Relaxed structures from a DFT study of interstitial Cu at the 90° Shockley partial in Ge (Fd-3m)

They can include metastable forms and reference structures, such as a clean host or a free molecule. Learned potentials proposed many of the starting structures, and made any amorphous part.

The defect in the dipole's cell (CuGe576, charge -3), relaxed in r2SCAN:
577
Lattice="19.6782 -19.7375 0.0104 21.9969 19.7375 -0.0297 0 0 16.0607" pbc="T T T"
Ge 20.501 -16.864 0.026
Ge 22.783 -16.028 0.019
Ge 15.736 -13.569 0.028
Ge 22.69 -13.571 0.015
Ge 18.052 -12.741 0.024
Ge 24.968 -12.706 0.009
Ge 11.003 -10.287 0.011
Ge 18.019 -10.274 0.017
Ge 24.937 -10.266 0.005
Ge 13.343 -9.454 0.002
Ge 20.34 -9.455 0.013
Ge 20.369 -6.992 0.01
Ge 15.726 -6.157 0.006
Ge 22.692 -6.169 0.005
Ge 29.551 -6.227 0.01
Ge 8.612 -6.143 0.003
Ge 29.563 -3.796 0.01
Ge 36.291 -3.757 0.003
Ge 15.829 -3.688 0.003
Ge 22.798 -3.707 0.003
Ge 3.828 -2.881 0.013
Ge 18.201 -2.879 0.003
Ge 25.128 -2.884 -0.008
Ge 18.524 -0.427 0.004
Ge 38.312 -0.436 -0.003
Ge 1.138 0.409 0.037
Ge 35.536 2.829 -0.006
Ge 21.158 2.868 -0.01
Ge 14.362 3.018 0.01
Ge 30.629 3.569 0.031
Ge 23.505 3.696 -0.009
Ge 37.838 3.701 0.012
Ge 16.664 3.764 -0.005
Ge 30.657 6.079 0.008
Ge 16.724 6.201 -0.004
Ge 23.616 6.157 -0.012
Ge 19.029 7.007 -0.012
Ge 25.958 6.967 -0.007
Ge 32.995 6.953 -0.013
Ge 25.986 9.438 -0.012
Ge 19.048 9.455 -0.009
Ge 14.457 10.259 0.014
Ge 21.354 10.274 -0.018
Ge 28.318 10.259 0.002
Ge 14.426 12.692 0.048
Ge 21.317 12.728 -0.02
Ge 28.29 12.737 -0.014
Ge 16.706 13.536 -0.01
Ge 23.62 13.56 -0.02
Ge 23.523 16.021 -0.018
Ge 18.879 16.835 -0.005
Ge 31.857 -3.025 0.12
Ge 3.503 -0.416 0.079
Ge 7.954 0.449 0.065
Ge 13.926 0.64 0.267
Ge 32.382 -0.686 0.578
Ge 11.607 0.647 1.299
Ge 34.657 -0.547 1.727
Ge 11.044 2.999 1.835
Ge 12.193 -6.083 1.947
Ge 12.233 -3.58 1.867
Ge 28.779 -0.505 1.947
Ge 24.342 0.401 1.935
Ge 8.717 7.064 1.934
Ge 17.038 -16.882 2.045
Ge 19.329 -16.03 2.038
Ge 19.228 -13.571 2.029
Ge 26.126 -13.532 2
Ge 14.519 -12.778 2.036
Ge 21.53 -12.745 2.022
Ge 14.512 -10.288 2.017
Ge 21.494 -10.288 2.017
Ge 28.375 -10.253 1.979
Ge 16.844 -9.455 2.027
Ge 23.795 -9.454 2.015
Ge 30.689 -9.496 1.997
Ge 9.836 -9.435 2.024
Ge 30.677 -7.078 2.005
Ge 16.877 -6.978 2.024
Ge 23.818 -7.005 2.012
Ge 9.841 -6.928 2.007
Ge 19.219 -6.167 2.021
Ge 26.124 -6.192 2.002
Ge 5.03 -3.69 2.027
Ge 19.326 -3.701 2.02
Ge 26.211 -3.744 2.001
Ge 28.517 -2.953 2.032
Ge 21.672 -2.876 2.009
Ge 35.172 -2.943 2.026
Ge 7.351 -2.828 2.037
Ge 14.673 -2.814 1.991
Ge 21.969 -0.422 1.985
Ge 17.493 0.425 2.033
Ge 39.381 0.396 2.023
Ge 4.269 2.881 2.017
Ge 17.725 2.881 2.006
Ge 24.664 2.853 1.985
Ge 27.059 3.634 1.983
Ge 34.184 3.571 1.979
Ge 20.046 3.705 2.002
Ge 6.513 3.764 1.98
Ge 13.274 3.897 1.99
Ge 27.136 6.117 1.988
Ge 34.175 6.099 1.987
Ge 20.151 6.163 1.996
Ge 13.301 6.302 2.003
Ge 29.496 6.916 2.032
Ge 15.611 7.037 2.005
Ge 22.472 6.991 1.996
Ge 29.508 9.421 2.006
Ge 15.612 9.464 2.016
Ge 22.503 9.452 1.994
Ge 17.903 10.285 1.998
Ge 24.824 10.276 1.994
Ge 17.863 12.729 1.998
Ge 24.796 12.743 1.992
Ge 20.157 13.544 1.988
Ge 27.115 13.578 1.995
Ge 20.058 15.988 1.984
Ge 22.332 16.842 1.988
Ge 22.025 19.305 2.002
Ge 32.962 -6.27 2.091
Ge 32.929 -3.845 2.139
Ge 15.182 -0.386 2.076
Ge 4.676 0.431 2.088
Ge 31.714 2.756 2.124
Ge 7.089 -0.356 2.19
Ge 31.072 0.339 2.378
Cu 33.504 1.203 3.02
Ge 11.752 -0.361 3.601
Ge 35.88 0.347 3.806
Ge 11.126 -2.765 3.906
Ge 27.668 0.358 3.934
Ge 9.891 3.853 3.858
Ge 9.876 6.276 3.917
Ge 20.515 -16.861 4.039
Ge 22.792 -16.018 4.036
Ge 15.721 -13.606 4.036
Ge 22.69 -13.567 4.029
Ge 18.04 -12.765 4.036
Ge 24.977 -12.734 4.019
Ge 11.004 -10.299 4.026
Ge 18.015 -10.294 4.028
Ge 24.937 -10.291 4.017
Ge 20.336 -9.469 4.026
Ge 27.229 -9.471 3.996
Ge 13.334 -9.429 4.016
Ge 20.369 -7.006 4.022
Ge 27.229 -7.045 4.007
Ge 13.349 -6.926 3.985
Ge 29.538 -6.309 4.01
Ge 22.686 -6.174 4.019
Ge 8.676 -6.058 4.025
Ge 15.71 -6.13 4.029
Ge 29.56 -3.905 4.023
Ge 22.793 -3.716 4.013
Ge 36.344 -3.74 4.027
Ge 15.786 -3.649 4.033
Ge 8.668 -3.538 4.013
Ge 3.798 -2.888 4.027
Ge 18.18 -2.865 4.031
Ge 25.113 -2.894 4.006
Ge 38.288 -0.476 4.025
Ge 3.482 -0.424 4.036
Ge 25.352 -0.438 3.98
Ge 1.154 0.415 4.019
Ge 20.871 0.412 4.028
Ge 28.171 2.791 4.022
Ge 35.414 2.807 4.009
Ge 14.302 2.909 3.972
Ge 21.169 2.867 4.004
Ge 7.627 3.011 4.013
Ge 16.612 3.715 4.009
Ge 23.518 3.691 3.995
Ge 37.778 3.651 4.009
Ge 16.705 6.168 4.009
Ge 23.626 6.158 3.996
Ge 33.005 6.935 4.014
Ge 19.013 6.988 4.002
Ge 25.971 6.971 3.993
Ge 12.163 7.072 4.008
Ge 19.038 9.44 4
Ge 12.155 9.491 4.015
Ge 26.004 9.451 3.994
Ge 14.467 10.254 4.031
Ge 21.343 10.269 4.003
Ge 28.34 10.288 4.007
Ge 21.307 12.724 4.002
Ge 28.336 12.784 3.995
Ge 16.719 13.547 4.009
Ge 23.61 13.551 3.999
Ge 23.502 16.009 3.998
Ge 18.945 16.822 4.005
Ge 18.5 -0.413 4.08
Ge 14.041 0.449 4.054
Ge 30.656 6.074 4.07
Ge 14.451 12.677 4.061
Ge 31.789 -3.001 4.168
Ge 30.608 3.567 4.159
Ge 8.059 0.622 4.295
Ge 31.25 -0.64 4.69
Ge 10.368 0.638 5.335
Ge 28.927 -0.647 5.757
Ge 34.941 -0.439 5.917
Ge 10.929 2.979 5.864
Ge 17.029 -16.874 6.046
Ge 19.328 -16.036 6.05
Ge 19.227 -13.576 6.044
Ge 26.124 -13.515 6.04
Ge 14.554 -12.743 6.04
Ge 21.53 -12.748 6.04
Ge 14.525 -10.267 6.021
Ge 21.491 -10.291 6.035
Ge 28.385 -10.261 5.998
Ge 16.856 -9.45 6.033
Ge 23.793 -9.463 6.025
Ge 30.685 -9.461 6.032
Ge 9.835 -9.441 6.036
Ge 16.885 -6.98 6.026
Ge 23.811 -7.015 6.026
Ge 30.68 -7.04 6.039
Ge 9.84 -6.936 6.028
Ge 19.226 -6.17 6.029
Ge 26.115 -6.21 6.016
Ge 12.189 -6.09 6.009
Ge 26.175 -3.774 6.018
Ge 5.016 -3.712 6.021
Ge 19.337 -3.709 6.025
Ge 12.217 -3.588 5.977
Ge 28.475 -3.021 6.002
Ge 21.682 -2.879 6.024
Ge 35.183 -2.908 6.022
Ge 7.317 -2.825 6.012
Ge 21.981 -0.427 6.027
Ge 24.313 0.415 6.006
Ge 39.438 0.412 5.993
Ge 4.273 2.892 6.032
Ge 17.708 2.872 6.018
Ge 24.64 2.866 6.011
Ge 13.238 3.743 5.989
Ge 20.039 3.697 6.009
Ge 27.013 3.672 6.009
Ge 34.304 3.693 6.047
Ge 6.522 3.787 6.041
Ge 27.118 6.144 6.01
Ge 13.273 6.187 5.998
Ge 20.147 6.159 6.009
Ge 34.227 6.161 6.029
Ge 8.733 7.045 5.953
Ge 15.578 6.993 6.018
Ge 22.472 6.979 6.006
Ge 29.471 6.957 6.044
Ge 15.596 9.433 6.033
Ge 22.502 9.442 6.007
Ge 29.498 9.445 6.021
Ge 17.896 10.255 6.009
Ge 24.824 10.261 6.005
Ge 17.866 12.699 6.003
Ge 24.791 12.728 6.002
Ge 20.155 13.541 6.018
Ge 27.108 13.559 6.002
Ge 20.066 15.99 6.02
Ge 22.343 16.848 6.013
Ge 22.095 19.32 6.024
Ge 32.979 -6.258 6.076
Ge 32.962 -3.835 6.123
Ge 14.627 -2.816 6.066
Ge 6.809 -0.388 6.123
Ge 4.506 0.425 6.073
Ge 17.321 0.428 6.089
Ge 31.997 2.797 6.137
Ge 14.896 -0.348 6.193
Ge 32.659 0.395 6.381
Ge 10.228 -0.39 7.61
Ge 27.928 0.338 7.844
Ge 10.848 -2.801 7.911
Ge 36.05 0.381 7.915
Ge 9.892 3.839 7.904
Ge 22.699 -13.564 8.046
Ge 24.976 -12.697 8.04
Ge 11.002 -10.29 8.05
Ge 18.019 -10.275 8.046
Ge 24.948 -10.255 8.035
Ge 13.34 -9.455 8.031
Ge 20.34 -9.455 8.043
Ge 27.248 -9.435 8.006
Ge 13.371 -6.967 8.002
Ge 20.369 -6.992 8.041
Ge 27.267 -6.996 8.022
Ge 15.724 -6.159 8.035
Ge 22.693 -6.167 8.036
Ge 29.574 -6.192 8.041
Ge 8.611 -6.142 8.035
Ge 36.321 -3.792 8.009
Ge 8.525 -3.665 8.022
Ge 15.827 -3.689 8.033
Ge 22.799 -3.706 8.035
Ge 29.61 -3.747 8.045
Ge 3.832 -2.882 8.05
Ge 18.198 -2.88 8.033
Ge 25.129 -2.881 8.023
Ge 18.522 -0.427 8.033
Ge 25.509 -0.436 7.952
Ge 38.36 -0.434 7.997
Ge 20.854 0.417 8.014
Ge 28.208 2.805 7.981
Ge 35.528 2.821 8.037
Ge 7.676 2.914 8.023
Ge 21.155 2.869 8.021
Ge 14.361 3.017 8.039
Ge 23.503 3.697 8.02
Ge 37.833 3.7 8.036
Ge 16.663 3.764 8.024
Ge 30.65 6.083 8.039
Ge 16.724 6.201 8.025
Ge 23.615 6.158 8.018
Ge 9.868 6.26 7.96
Ge 32.993 6.946 8.029
Ge 12.167 7.035 8
Ge 19.029 7.008 8.019
Ge 25.958 6.967 8.021
Ge 25.985 9.438 8.019
Ge 12.161 9.456 8.009
Ge 19.048 9.457 8.021
Ge 14.459 10.257 8.042
Ge 21.355 10.273 8.019
Ge 28.317 10.259 8.032
Ge 21.319 12.726 8.022
Ge 28.289 12.738 8.017
Ge 16.72 13.512 8.008
Ge 23.622 13.559 8.015
Ge 23.526 16.019 8.016
Ge 18.896 16.833 8.014
Ge 20.515 -16.859 8.059
Ge 22.795 -16.022 8.052
Ge 15.736 -13.571 8.054
Ge 18.053 -12.742 8.053
Ge 3.525 -0.418 8.134
Ge 1.174 0.417 8.09
Ge 7.952 0.448 8.097
Ge 30.62 3.579 8.067
Ge 14.432 12.69 8.074
Ge 31.921 -2.977 8.162
Ge 13.926 0.64 8.297
Ge 32.482 -0.629 8.668
Ge 11.606 0.647 9.328
Ge 34.786 -0.623 9.739
Ge 12.232 -3.579 9.899
Ge 11.045 2.999 9.865
Ge 26.129 -13.53 10.031
Ge 14.5 -10.301 10.045
Ge 21.501 -10.281 10.046
Ge 28.378 -10.251 10.009
Ge 30.691 -9.496 10.025
Ge 23.803 -9.445 10.045
Ge 30.682 -7.078 10.031
Ge 23.828 -6.994 10.041
Ge 9.84 -6.926 10.039
Ge 26.137 -6.174 10.031
Ge 12.192 -6.082 9.977
Ge 19.32 -3.705 10.05
Ge 26.23 -3.722 10.03
Ge 35.215 -3.012 10.034
Ge 21.667 -2.877 10.038
Ge 14.672 -2.814 10.021
Ge 28.794 -0.455 9.975
Ge 21.962 -0.423 10.016
Ge 24.332 0.402 9.963
Ge 39.372 0.412 10.036
Ge 17.724 2.881 10.036
Ge 24.658 2.854 10.015
Ge 34.172 3.529 10.033
Ge 27.052 3.638 10.015
Ge 20.044 3.706 10.032
Ge 6.519 3.765 10.013
Ge 13.275 3.896 10.02
Ge 27.132 6.12 10.02
Ge 34.161 6.052 10.025
Ge 20.15 6.164 10.028
Ge 13.302 6.301 10.033
Ge 15.612 7.036 10.034
Ge 22.472 6.988 10.028
Ge 8.72 7.066 9.964
Ge 22.503 9.449 10.029
Ge 29.507 9.424 10.037
Ge 15.613 9.462 10.045
Ge 17.904 10.284 10.031
Ge 24.824 10.274 10.026
Ge 17.863 12.727 10.031
Ge 24.797 12.742 10.025
Ge 20.152 13.555 10.027
Ge 27.116 13.577 10.029
Ge 20.049 16.006 10.023
Ge 22.33 16.845 10.022
Ge 22.025 19.308 10.039
Ge 17.05 -16.862 10.063
Ge 19.343 -16.02 10.063
Ge 19.233 -13.563 10.058
Ge 14.504 -12.796 10.059
Ge 21.536 -12.737 10.051
Ge 16.837 -9.465 10.056
Ge 9.835 -9.431 10.058
Ge 16.87 -6.985 10.054
Ge 32.969 -6.278 10.12
Ge 19.214 -6.172 10.05
Ge 5.033 -3.692 10.061
Ge 28.541 -2.916 10.062
Ge 7.352 -2.827 10.069
Ge 15.182 -0.386 10.107
Ge 4.694 0.435 10.13
Ge 17.492 0.425 10.063
Ge 31.71 2.756 10.135
Ge 4.276 2.883 10.051
Ge 29.492 6.92 10.063
Ge 32.95 -3.855 10.171
Ge 7.099 -0.354 10.229
Ge 31.088 0.347 10.403
Ge 11.752 -0.36 11.631
Ge 11.126 -2.763 11.937
Ge 35.755 0.35 11.856
Ge 9.894 3.852 11.89
Ge 9.876 6.274 11.947
Ge 24.977 -12.733 12.049
Ge 24.937 -10.29 12.046
Ge 27.229 -9.471 12.025
Ge 13.332 -9.433 12.047
Ge 27.229 -7.044 12.036
Ge 13.348 -6.929 12.015
Ge 29.539 -6.313 12.035
Ge 22.688 -6.171 12.047
Ge 29.563 -3.908 12.045
Ge 22.791 -3.714 12.039
Ge 8.668 -3.537 12.044
Ge 25.111 -2.89 12.031
Ge 25.345 -0.434 12.007
Ge 38.172 -0.438 11.985
Ge 27.66 0.37 11.964
Ge 35.49 2.822 12.011
Ge 14.303 2.91 12.003
Ge 21.166 2.867 12.035
Ge 7.632 3.01 12.046
Ge 16.612 3.716 12.04
Ge 23.515 3.69 12.027
Ge 37.813 3.679 12.032
Ge 16.705 6.169 12.04
Ge 23.626 6.155 12.028
Ge 32.998 6.925 12.042
Ge 19.013 6.99 12.035
Ge 25.97 6.97 12.027
Ge 12.163 7.07 12.038
Ge 19.036 9.443 12.036
Ge 12.154 9.487 12.044
Ge 26.004 9.45 12.026
Ge 21.341 10.271 12.036
Ge 28.34 10.288 12.039
Ge 21.303 12.728 12.035
Ge 28.338 12.784 12.027
Ge 16.713 13.53 12.049
Ge 23.607 13.552 12.031
Ge 23.499 16.01 12.03
Ge 18.892 16.846 12.032
Ge 20.516 -16.856 12.069
Ge 22.795 -16.016 12.065
Ge 15.726 -13.589 12.062
Ge 22.691 -13.565 12.059
Ge 18.045 -12.754 12.063
Ge 11.004 -10.305 12.055
Ge 18.017 -10.287 12.058
Ge 20.339 -9.465 12.054
Ge 20.369 -7.003 12.051
Ge 8.676 -6.054 12.056
Ge 15.708 -6.132 12.06
Ge 36.32 -3.764 12.074
Ge 15.785 -3.65 12.063
Ge 3.796 -2.888 12.058
Ge 18.178 -2.866 12.061
Ge 3.478 -0.423 12.069
Ge 18.498 -0.413 12.111
Ge 1.146 0.418 12.054
Ge 20.867 0.412 12.059
Ge 14.041 0.45 12.085
Ge 28.168 2.801 12.055
Ge 30.647 6.075 12.1
Ge 14.466 10.244 12.061
Ge 14.445 12.665 12.094
Ge 31.792 -3.01 12.192
Ge 30.608 3.573 12.171
Ge 8.071 0.623 12.329
Ge 31.226 -0.654 12.696
Ge 10.376 0.641 13.37
Ge 28.918 -0.659 13.771
Ge 10.934 2.981 13.895
Ge 28.382 -10.265 14.027
Ge 26.113 -6.212 14.044
Ge 12.19 -6.09 14.039
Ge 26.167 -3.775 14.043
Ge 5.017 -3.712 14.05
Ge 12.217 -3.589 14.007
Ge 28.468 -3.036 14.024
Ge 7.318 -2.825 14.042
Ge 34.878 -0.442 13.984
Ge 24.313 0.414 14.037
Ge 39.332 0.402 14.008
Ge 17.708 2.872 14.049
Ge 24.64 2.866 14.043
Ge 13.242 3.746 14.021
Ge 20.039 3.696 14.04
Ge 27.013 3.672 14.045
Ge 27.119 6.144 14.044
Ge 34.226 6.143 14.047
Ge 13.274 6.19 14.029
Ge 20.147 6.158 14.04
Ge 8.732 7.041 13.982
Ge 15.579 6.994 14.05
Ge 22.472 6.978 14.036
Ge 22.502 9.439 14.035
Ge 17.893 10.261 14.046
Ge 24.824 10.261 14.035
Ge 17.858 12.708 14.05
Ge 24.792 12.728 14.032
Ge 20.144 13.558 14.042
Ge 27.108 13.56 14.032
Ge 20.045 16.016 14.046
Ge 22.329 16.85 14.04
Ge 22.029 19.317 14.026
Ge 17.021 -16.869 14.077
Ge 19.324 -16.036 14.075
Ge 19.222 -13.574 14.074
Ge 26.123 -13.517 14.07
Ge 14.552 -12.748 14.072
Ge 21.526 -12.749 14.069
Ge 14.524 -10.27 14.052
Ge 21.489 -10.292 14.065
Ge 16.855 -9.451 14.064
Ge 23.791 -9.465 14.054
Ge 30.682 -9.468 14.06
Ge 9.834 -9.438 14.063
Ge 16.884 -6.981 14.057
Ge 23.808 -7.016 14.055
Ge 30.673 -7.049 14.067
Ge 9.841 -6.934 14.055
Ge 32.972 -6.27 14.105
Ge 19.225 -6.171 14.059
Ge 19.337 -3.709 14.054
Ge 21.682 -2.879 14.053
Ge 35.153 -2.909 14.062
Ge 14.628 -2.817 14.097
Ge 21.981 -0.427 14.057
Ge 4.51 0.427 14.098
Ge 17.32 0.428 14.121
Ge 4.272 2.892 14.062
Ge 34.315 3.666 14.053
Ge 6.522 3.786 14.071
Ge 29.472 6.955 14.079
Ge 15.595 9.433 14.067
Ge 29.499 9.444 14.053
Ge 32.938 -3.851 14.156
Ge 6.813 -0.387 14.15
Ge 14.895 -0.348 14.224
Ge 31.992 2.796 14.15
Ge 32.58 0.38 14.411
Ge 10.23 -0.39 15.642
Ge 10.849 -2.802 15.942
Ge 27.937 0.325 15.876
Ge 9.893 3.839 15.935
Ge 27.237 -9.452 16.036
Ge 13.373 -6.966 16.032
Ge 25.513 -0.439 15.981
Ge 20.857 0.416 16.046
Ge 35.999 0.387 15.978
Ge 28.212 2.793 16.009
Ge 9.868 6.26 15.991
Ge 12.166 7.037 16.032
Ge 12.159 9.457 16.04
Ge 27.247 -7.019 16.052
Ge 8.525 -3.666 16.051
Ge 7.675 2.914 16.052
